Relaxed structures: Fm-3m CaF2(111) on Cmcm MgTi2O5(001)

6 cells of CaF2(111) on 4 of MgTi2O5(001), with [10-1] along [100]; the film is strained by −2.6% and −2.8% in the plane and +2.9% along its normal. The learned potential PET-MAD placed the film on the substrate, for up to three pairs of terminations. DFT then relaxed up to 6 Å on each side of the interface, with the rest of the substrate held and the rest of the film rigid, and the same atoms of each slab alone.

The interface (36 Ca, 72 F, 16 Mg, 80 O and 32 Ti atoms), relaxed in r2SCAN+rVV10:
236
Lattice="3.7316 0 0 0 19.4103 0 0 0 51.84" pbc="T T F"
O 1.865 4.427 6.781
O 3.731 9.279 6.781
O 1.865 14.132 6.781
O 3.731 18.984 6.781
O 1.866 1.772 7.26
O 0 6.624 7.26
O 1.866 11.477 7.26
O 0 16.329 7.26
Ti 3.73 1.22 7.43
Ti 1.864 6.073 7.43
Ti 3.73 10.925 7.43
Ti 1.864 15.778 7.43
Ti 1.864 3.481 8.443
Ti 3.73 8.333 8.443
Ti 1.864 13.186 8.443
Ti 3.73 18.038 8.443
O 0 3.031 8.521
O 1.866 7.883 8.521
O 0 12.736 8.521
O 1.866 17.588 8.521
O 3.73 0.427 9.069
O 1.865 5.279 9.069
O 3.73 10.132 9.069
O 1.865 14.984 9.069
Mg 3.731 1.929 10.427
O 1.866 2.743 10.375
Mg 1.865 6.782 10.427
O 0 7.596 10.375
Mg 3.731 11.634 10.427
O 1.866 12.448 10.375
Mg 1.865 16.487 10.427
O 0 17.301 10.375
O 0 0.456 11.751
O 1.866 5.309 11.751
O 0 10.161 11.751
O 1.866 15.014 11.751
Ti 1.866 3.56 12.217
Ti 0 8.412 12.217
Ti 1.866 13.265 12.217
Ti 0 18.117 12.217
O 0 3.044 12.261
O 1.866 7.897 12.261
O 0 12.749 12.261
O 1.866 17.602 12.261
Ti 0 1.293 13.55
O 1.866 1.808 13.506
Ti 1.866 6.145 13.55
O 0 6.661 13.506
Ti 0 10.998 13.55
O 1.866 11.513 13.506
Ti 1.866 15.85 13.55
O 0 16.366 13.506
O 1.866 4.396 14.016
O 0 9.249 14.016
O 1.866 14.102 14.016
O 0 18.954 14.016
O 0 2.116 15.376
Mg 1.866 2.945 15.376
O 1.866 6.968 15.376
Mg 0 7.798 15.376
O 0 11.821 15.376
Mg 1.866 12.65 15.376
O 1.866 16.674 15.376
Mg 0 17.503 15.376
O 1.866 4.396 16.735
O 0 9.249 16.735
O 1.866 14.102 16.735
O 0 18.954 16.735
Ti 0 1.293 17.201
O 1.866 1.808 17.245
Ti 1.866 6.145 17.201
O 0 6.661 17.245
Ti 0 10.998 17.201
O 1.866 11.513 17.245
Ti 1.866 15.85 17.201
O 0 16.366 17.245
O 0 3.044 18.49
Ti 1.866 3.56 18.534
O 1.866 7.897 18.49
Ti 0 8.412 18.534
O 0 12.749 18.49
Ti 1.866 13.265 18.534
O 1.866 17.602 18.49
Ti 0 18.117 18.534
O 0 0.456 19
O 1.866 5.309 19
O 0 10.161 19
O 1.866 15.014 19
Mg 3.687 1.909 20.37
O 1.819 2.763 20.374
Mg 1.909 6.739 20.389
O 0.043 7.577 20.356
Mg 0.043 11.615 20.37
O 1.912 12.468 20.373
Mg 1.821 16.444 20.389
O 3.688 17.282 20.356
O 3.576 0.434 21.694
O 0.152 10.14 21.694
O 1.915 5.306 21.775
O 1.816 15.01 21.774
O 3.646 3.069 22.249
Ti 1.799 3.587 22.182
O 1.956 7.902 22.244
Ti 0.093 8.409 22.157
O 0.084 12.773 22.249
Ti 1.931 13.292 22.183
O 1.774 17.607 22.243
Ti 3.637 18.113 22.157
O 1.706 1.791 23.402
O 2.023 11.496 23.402
Ti 3.568 1.288 23.509
O 0.12 6.641 23.466
Ti 0.162 10.995 23.509
O 3.611 16.346 23.464
Ti 1.984 6.165 23.638
Ti 1.748 15.869 23.637
O 0.096 9.26 23.976
O 3.636 18.965 23.976
O 1.833 4.411 24.106
O 1.897 14.115 24.106
Mg 1.63 2.79 25.169
Mg 0.203 7.792 25.189
Mg 2.098 12.494 25.171
Mg 3.527 17.495 25.189
O 3.482 2.017 25.302
O 2.052 7.118 25.31
O 0.245 11.723 25.302
O 1.678 16.821 25.308
F 0.507 8.765 26.935
F 3.218 18.469 26.933
F 1.398 2.735 27.123
F 2.329 12.438 27.126
F 2.868 5.578 27.432
F 0.854 15.289 27.43
Ca 3.21 1.399 27.674
Ca 0.516 11.104 27.683
Ca 2.502 7.776 27.974
Ca 1.219 17.485 27.981
Ca 1.027 4.647 28.241
Ca 2.695 14.355 28.237
F 1.293 0.328 28.526
F 2.433 10.03 28.529
F 0.775 6.822 28.937
F 2.947 16.529 28.939
F 3.01 3.392 28.953
F 0.713 13.103 28.951
F 2.935 1.287 30.416
F 2.709 7.904 30.393
F 0.783 10.993 30.407
F 1.011 17.612 30.393
F 1.029 4.624 30.501
F 2.691 14.33 30.5
Ca 1.041 0.299 31.243
Ca 2.678 10.003 31.238
Ca 2.881 3.482 31.274
Ca 0.891 6.8 31.29
Ca 0.839 13.188 31.273
Ca 2.828 16.505 31.292
F 1.006 2.435 32.093
F 2.8 5.699 32.087
F 0.853 8.92 32.115
F 2.712 12.139 32.09
F 0.919 15.405 32.087
F 2.866 18.623 32.118
F 0.926 0.297 33.658
F 2.792 3.532 33.658
F 0.926 6.767 33.658
F 2.792 10.002 33.658
F 0.926 13.237 33.658
F 2.792 16.472 33.658
Ca 0.926 2.454 34.487
Ca 2.792 5.689 34.487
Ca 0.926 8.924 34.487
Ca 2.792 12.159 34.487
Ca 0.926 15.394 34.487
Ca 2.792 18.629 34.487
F 2.792 1.376 35.315
F 0.926 4.611 35.315
F 2.792 7.846 35.315
F 0.926 11.081 35.315
F 2.792 14.316 35.315
F 0.926 17.551 35.315
F 0.926 2.453 36.883
F 2.792 5.688 36.883
F 0.926 8.924 36.883
F 2.792 12.159 36.883
F 0.926 15.393 36.883
F 2.792 18.629 36.883
Ca 2.792 1.376 37.712
Ca 0.926 4.611 37.712
Ca 2.792 7.846 37.712
Ca 0.926 11.081 37.712
Ca 2.792 14.316 37.712
Ca 0.926 17.551 37.712
F 0.926 0.298 38.54
F 2.792 3.533 38.54
F 0.926 6.768 38.54
F 2.792 10.003 38.54
F 0.926 13.238 38.54
F 2.792 16.473 38.54
F 2.793 1.377 40.107
F 0.927 4.612 40.107
F 2.793 7.847 40.107
F 0.927 11.082 40.107
F 2.793 14.317 40.107
F 0.927 17.552 40.107
Ca 0.925 0.298 40.943
Ca 2.791 3.533 40.943
Ca 0.925 6.768 40.943
Ca 2.791 10.003 40.943
Ca 0.925 13.238 40.943
Ca 2.791 16.474 40.943
F 0.928 2.455 41.769
F 2.794 5.69 41.769
F 0.928 8.925 41.769
F 2.794 12.16 41.769
F 0.928 15.395 41.769
F 2.794 18.63 41.769
F 0.931 0.3 43.314
F 2.797 3.535 43.314
F 0.931 6.77 43.314
F 2.797 10.005 43.314
F 0.931 13.24 43.314
F 2.797 16.475 43.314
Ca 0.93 2.458 44.151
Ca 2.796 5.693 44.151
Ca 0.93 8.928 44.151
Ca 2.796 12.163 44.151
Ca 0.93 15.398 44.151
Ca 2.796 18.633 44.151
F 2.798 1.377 45.013
F 0.932 4.612 45.013
F 2.798 7.847 45.013
F 0.932 11.082 45.013
F 2.798 14.317 45.013
F 0.932 17.552 45.013

The strained slab of Fm-3m CaF2(111) alone (36 Ca and 72 F atoms), relaxed in r2SCAN+rVV10:
108
Lattice="3.7316 0 0 0 19.4103 0 0 0 32" pbc="T T F"
F 0.927 2.463 7.111
F 2.792 5.698 7.111
F 0.926 8.933 7.111
F 2.792 12.168 7.111
F 0.926 15.403 7.111
F 2.793 18.639 7.111
Ca 2.792 1.385 7.961
Ca 0.926 4.62 7.961
Ca 2.792 7.855 7.961
Ca 0.926 11.09 7.961
Ca 2.792 14.325 7.961
Ca 0.927 17.56 7.96
F 0.926 0.306 8.793
F 2.792 3.541 8.793
F 0.926 6.776 8.793
F 2.792 10.011 8.793
F 0.926 13.246 8.794
F 2.792 16.482 8.793
F 2.791 1.386 10.338
F 0.925 4.621 10.338
F 2.79 7.856 10.338
F 0.924 11.091 10.338
F 2.79 14.326 10.338
F 0.925 17.561 10.338
Ca 0.924 0.307 11.169
Ca 2.79 3.542 11.169
Ca 0.924 6.777 11.169
Ca 2.79 10.012 11.169
Ca 0.924 13.247 11.169
Ca 2.79 16.482 11.169
F 0.924 2.463 11.997
F 2.79 5.698 11.997
F 0.924 8.933 11.997
F 2.79 12.168 11.997
F 0.924 15.403 11.997
F 2.79 18.639 11.997
F 0.922 0.308 13.558
F 2.788 3.543 13.558
F 0.922 6.778 13.558
F 2.788 10.013 13.558
F 0.922 13.248 13.558
F 2.788 16.483 13.558
Ca 0.922 2.465 14.387
Ca 2.788 5.7 14.387
Ca 0.922 8.935 14.387
Ca 2.788 12.17 14.387
Ca 0.922 15.405 14.387
Ca 2.788 18.64 14.387
F 2.788 1.387 15.215
F 0.922 4.622 15.215
F 2.788 7.857 15.215
F 0.922 11.092 15.215
F 2.788 14.327 15.215
F 0.922 17.562 15.215
F 0.922 2.464 16.783
F 2.788 5.699 16.783
F 0.922 8.934 16.783
F 2.788 12.169 16.783
F 0.922 15.404 16.783
F 2.788 18.64 16.783
Ca 2.788 1.387 17.612
Ca 0.922 4.622 17.612
Ca 2.788 7.857 17.612
Ca 0.922 11.092 17.612
Ca 2.788 14.327 17.612
Ca 0.922 17.562 17.612
F 0.922 0.309 18.44
F 2.788 3.544 18.44
F 0.922 6.779 18.44
F 2.788 10.014 18.44
F 0.922 13.249 18.44
F 2.788 16.484 18.44
F 2.789 1.388 20.007
F 0.923 4.623 20.007
F 2.789 7.858 20.007
F 0.923 11.093 20.007
F 2.789 14.328 20.007
F 0.923 17.563 20.007
Ca 0.921 0.309 20.843
Ca 2.787 3.544 20.843
Ca 0.921 6.779 20.843
Ca 2.787 10.014 20.843
Ca 0.921 13.249 20.843
Ca 2.787 16.484 20.843
F 0.924 2.466 21.669
F 2.79 5.701 21.669
F 0.924 8.936 21.669
F 2.79 12.171 21.669
F 0.924 15.406 21.669
F 2.79 18.641 21.669
F 0.927 0.311 23.214
F 2.793 3.546 23.214
F 0.927 6.781 23.214
F 2.793 10.016 23.214
F 0.927 13.251 23.214
F 2.793 16.486 23.214
Ca 0.926 2.469 24.051
Ca 2.792 5.704 24.051
Ca 0.926 8.939 24.051
Ca 2.792 12.174 24.051
Ca 0.926 15.409 24.051
Ca 2.792 18.644 24.051
F 2.793 1.388 24.913
F 0.928 4.623 24.913
F 2.793 7.858 24.913
F 0.928 11.093 24.913
F 2.793 14.328 24.913
F 0.928 17.563 24.913

The interface (36 Ca, 72 F, 16 Mg, 80 O and 32 Ti atoms), relaxed in r2SCAN+rVV10:
236
Lattice="3.7316 0 0 0 19.4103 0 0 0 51.2" pbc="T T F"
O 1.867 2.626 6.553
O 0.001 7.479 6.553
O 1.867 12.331 6.553
O 0.001 17.184 6.553
Mg 3.731 2.023 6.677
Mg 1.865 6.875 6.677
Mg 3.731 11.728 6.677
Mg 1.865 16.58 6.677
O 3.73 0.435 7.769
O 1.864 5.288 7.769
O 3.73 10.14 7.769
O 1.864 14.993 7.769
Ti 1.865 3.538 8.247
Ti 3.731 8.39 8.247
Ti 1.865 13.243 8.247
Ti 3.731 18.095 8.247
O 3.73 3.073 8.403
O 1.864 7.925 8.403
O 3.73 12.778 8.403
O 1.864 17.631 8.403
Ti 0.002 1.262 9.647
O 1.865 1.778 9.58
Ti 1.868 6.115 9.647
O 3.731 6.631 9.58
Ti 0.002 10.968 9.647
O 1.865 11.483 9.58
Ti 1.868 15.82 9.647
O 3.731 16.336 9.58
O 1.866 4.399 10.091
O 0.001 9.252 10.091
O 1.866 14.105 10.091
O 0.001 18.957 10.091
O 0 2.116 11.451
Mg 1.866 2.945 11.451
O 1.866 6.968 11.451
Mg 0 7.798 11.451
O 0 11.821 11.451
Mg 1.866 12.65 11.451
O 1.866 16.674 11.451
Mg 0 17.503 11.451
O 1.866 4.396 12.811
O 0 9.249 12.811
O 1.866 14.102 12.811
O 0 18.954 12.811
Ti 0 1.293 13.277
O 1.866 1.808 13.321
Ti 1.866 6.145 13.277
O 0 6.661 13.321
Ti 0 10.998 13.277
O 1.866 11.513 13.321
Ti 1.866 15.85 13.277
O 0 16.366 13.321
O 0 3.044 14.566
Ti 1.866 3.56 14.61
O 1.866 7.897 14.566
Ti 0 8.412 14.61
O 0 12.749 14.566
Ti 1.866 13.265 14.61
O 1.866 17.602 14.566
Ti 0 18.117 14.61
O 0 0.456 15.076
O 1.866 5.309 15.076
O 0 10.161 15.076
O 1.866 15.014 15.076
Mg 0 1.907 16.436
O 1.866 2.737 16.436
Mg 1.866 6.76 16.436
O 0 7.589 16.436
Mg 0 11.613 16.436
O 1.866 12.442 16.436
Mg 1.866 16.465 16.436
O 0 17.294 16.436
O 0 0.456 17.796
O 1.866 5.309 17.796
O 0 10.161 17.796
O 1.866 15.014 17.796
O 0 3.044 18.306
Ti 1.866 3.56 18.262
O 1.866 7.897 18.306
Ti 0 8.412 18.262
O 0 12.749 18.306
Ti 1.866 13.265 18.262
O 1.866 17.602 18.306
Ti 0 18.117 18.262
Ti 0 1.293 19.595
O 1.866 1.808 19.551
Ti 1.866 6.145 19.595
O 0 6.661 19.551
Ti 0 10.998 19.595
O 1.866 11.513 19.551
Ti 1.866 15.85 19.595
O 0 16.366 19.551
O 1.866 4.396 20.061
O 0 9.249 20.061
O 1.866 14.102 20.061
O 0 18.954 20.061
O 3.678 2.119 21.404
Mg 1.817 2.939 21.384
Mg 0.035 7.776 21.421
O 0.053 11.824 21.404
Mg 1.915 12.644 21.383
Mg 3.697 17.482 21.421
O 1.901 6.941 21.452
O 1.831 16.647 21.45
O 1.842 4.423 22.739
O 1.89 14.128 22.737
O 0.2 9.248 22.791
O 3.534 18.954 22.79
O 1.745 1.783 23.218
O 1.987 11.489 23.218
Ti 3.611 1.346 23.267
O 0.07 6.673 23.331
Ti 0.122 11.053 23.267
Ti 1.82 15.867 23.349
O 3.663 16.379 23.328
Ti 1.912 6.161 23.351
O 3.566 3.071 24.394
Ti 1.698 3.556 24.412
O 0.166 12.777 24.391
Ti 2.034 13.263 24.411
Ti 0.181 8.47 24.489
Ti 3.549 18.174 24.489
O 2.049 7.927 24.556
O 1.685 17.632 24.553
O 3.648 0.505 25.019
O 1.645 5.21 25.041
O 0.079 10.213 25.019
O 2.087 14.918 25.039
F 1.492 2.619 26.328
F 2.241 12.325 26.324
F 0.594 8.339 26.599
F 3.149 18.027 26.591
Ca 3.133 1.211 27.164
F 2.939 5.543 27.18
Ca 0.612 10.909 27.163
F 0.804 15.239 27.185
Ca 1.082 4.495 27.665
Ca 2.591 7.635 27.749
Ca 2.66 14.192 27.671
Ca 1.153 17.334 27.745
F 1.24 0.219 28.029
F 2.505 9.929 28.039
F 3.047 3.159 28.376
F 0.694 12.855 28.38
F 0.86 6.643 28.647
F 2.883 16.344 28.647
F 2.909 1.094 30.004
F 1.049 4.394 29.996
F 0.835 10.798 30.013
F 2.694 14.097 29.999
F 2.763 7.763 30.056
F 0.981 17.469 30.054
Ca 2.894 3.293 30.784
Ca 0.849 12.996 30.788
Ca 1.019 0.137 30.891
Ca 0.933 6.587 30.904
Ca 2.724 9.842 30.894
Ca 2.81 16.292 30.903
F 1.009 2.273 31.676
F 2.826 5.481 31.661
F 0.892 8.73 31.735
F 2.734 11.978 31.68
F 0.917 15.188 31.661
F 2.852 18.438 31.733
F 0.939 0.105 33.253
F 2.804 3.34 33.253
F 0.939 6.575 33.253
F 2.804 9.81 33.253
F 0.939 13.045 33.253
F 2.804 16.28 33.253
Ca 0.938 2.262 34.082
Ca 2.804 5.497 34.082
Ca 0.938 8.732 34.082
Ca 2.804 11.967 34.082
Ca 0.938 15.203 34.082
Ca 2.804 18.438 34.082
F 2.804 1.185 34.91
F 0.939 4.42 34.91
F 2.804 7.655 34.91
F 0.939 10.89 34.91
F 2.804 14.125 34.91
F 0.939 17.36 34.91
F 0.939 2.262 36.478
F 2.804 5.497 36.478
F 0.939 8.732 36.478
F 2.804 11.967 36.478
F 0.939 15.202 36.478
F 2.804 18.437 36.478
Ca 2.804 1.184 37.307
Ca 0.938 4.419 37.307
Ca 2.804 7.654 37.307
Ca 0.938 10.889 37.307
Ca 2.804 14.124 37.307
Ca 0.938 17.359 37.307
F 0.939 0.106 38.135
F 2.804 3.341 38.135
F 0.939 6.576 38.135
F 2.804 9.811 38.135
F 0.939 13.046 38.135
F 2.804 16.282 38.135
F 2.806 1.185 39.702
F 0.94 4.42 39.702
F 2.806 7.655 39.702
F 0.94 10.89 39.702
F 2.806 14.125 39.702
F 0.94 17.36 39.702
Ca 0.938 0.107 40.538
Ca 2.803 3.342 40.538
Ca 0.938 6.577 40.538
Ca 2.803 9.812 40.538
Ca 0.938 13.047 40.538
Ca 2.803 16.282 40.538
F 0.941 2.263 41.364
F 2.807 5.498 41.364
F 0.941 8.733 41.364
F 2.807 11.969 41.364
F 0.941 15.204 41.364
F 2.807 18.439 41.364
F 0.943 0.108 42.909
F 2.809 3.343 42.909
F 0.943 6.578 42.909
F 2.809 9.813 42.909
F 0.943 13.048 42.909
F 2.809 16.283 42.909
Ca 0.943 2.266 43.747
Ca 2.808 5.501 43.747
Ca 0.943 8.736 43.747
Ca 2.808 11.972 43.747
Ca 0.943 15.207 43.747
Ca 2.808 18.442 43.747
F 2.81 1.186 44.608
F 0.944 4.421 44.608
F 2.81 7.656 44.608
F 0.944 10.891 44.608
F 2.81 14.126 44.608
F 0.944 17.361 44.608
